Relaxed structures: Fddd TiSi2(111) on P63mc AlN(10-10)

4 cells of TiSi2(111) on 6 of AlN(10-10), with [10-1] along [0001]; the film is strained by +2.2% and +0.7% in the plane and −0.5% along its normal. The learned potential PET-MAD placed the film on the substrate, for up to three pairs of terminations. DFT then relaxed up to 6 Å on each side of the interface, with the rest of the substrate held and the rest of the film rigid, and the same atoms of each slab alone.

The strained slab of Fddd TiSi2(111) alone (64 Si and 32 Ti atoms), relaxed in r2SCAN+rVV10:
96
Lattice="0 4.9718 0 -18.6094 0 0 0 0 26.88" pbc="T T F"
Si -2.181 0.279 6.505
Si -6.833 1.521 6.505
Si -11.485 2.765 6.505
Si -16.138 4.007 6.505
Si -14.391 0.582 7.163
Si -0.434 1.825 7.163
Si -5.087 3.068 7.164
Si -9.739 4.311 7.163
Ti -4.554 0.541 7.449
Ti -9.206 1.784 7.449
Ti -13.858 3.027 7.449
Ti -18.511 4.27 7.449
Ti -11.989 0.462 8.254
Ti -16.642 1.704 8.254
Ti -2.685 2.947 8.254
Ti -7.337 4.19 8.254
Si -2.089 0.453 8.839
Si -6.742 1.696 8.839
Si -11.394 2.939 8.839
Si -16.046 4.182 8.839
Si -9.487 0.433 9.601
Si -14.14 1.676 9.601
Si -0.183 2.919 9.601
Si -4.835 4.162 9.601
Si -18.278 0.449 9.866
Si -4.321 1.692 9.866
Si -8.973 2.935 9.866
Si -13.626 4.178 9.866
Si -7.101 0.369 10.849
Si -11.754 1.612 10.849
Si -16.406 2.855 10.849
Si -2.449 4.098 10.849
Ti -15.748 0.388 11.126
Ti -1.791 1.631 11.126
Ti -6.444 2.874 11.126
Ti -11.096 4.117 11.126
Ti -4.598 0.353 12.067
Ti -9.25 1.596 12.067
Ti -13.902 2.839 12.067
Ti -18.555 4.082 12.067
Si -13.252 0.35 12.374
Si -17.905 1.593 12.374
Si -3.948 2.836 12.374
Si -8.6 4.079 12.374
Si -2.07 0.334 13.307
Si -6.723 1.577 13.307
Si -11.375 2.82 13.307
Si -16.027 4.062 13.307
Si -10.893 0.333 13.577
Si -15.545 1.576 13.577
Si -1.588 2.819 13.577
Si -6.24 4.062 13.577
Si -18.319 0.319 14.508
Si -4.362 1.562 14.508
Si -9.014 2.804 14.508
Si -13.667 4.047 14.508
Ti -8.367 0.316 14.817
Ti -13.019 1.559 14.817
Ti -17.672 2.802 14.817
Ti -3.715 4.045 14.817
Ti -15.822 0.259 15.734
Ti -1.865 1.502 15.734
Ti -6.517 2.744 15.734
Ti -11.17 3.987 15.734
Si -5.839 0.289 16.03
Si -10.491 1.532 16.03
Si -15.143 2.775 16.03
Si -1.186 4.018 16.03
Si -13.309 0.212 17.01
Si -17.962 1.454 17.01
Si -4.005 2.697 17.01
Si -8.657 3.94 17.01
Si -3.487 0.211 17.274
Si -8.139 1.454 17.274
Si -12.792 2.697 17.274
Si -17.444 3.94 17.274
Si -10.929 0.191 17.997
Si -15.582 1.434 17.997
Si -1.625 2.677 17.997
Si -6.277 3.92 17.997
Ti -0.971 0.174 18.604
Ti -5.623 1.417 18.604
Ti -10.275 2.66 18.604
Ti -14.928 3.903 18.604
Ti -8.419 0.099 19.416
Ti -13.071 1.342 19.416
Ti -17.723 2.585 19.416
Ti -3.766 3.828 19.416
Si -17.2 0.051 19.741
Si -3.243 1.294 19.741
Si -7.895 2.537 19.741
Si -12.547 3.78 19.741
Si -10.797 0.377 20.321
Si -15.449 1.62 20.321
Si -1.492 2.863 20.321
Si -6.145 4.106 20.321
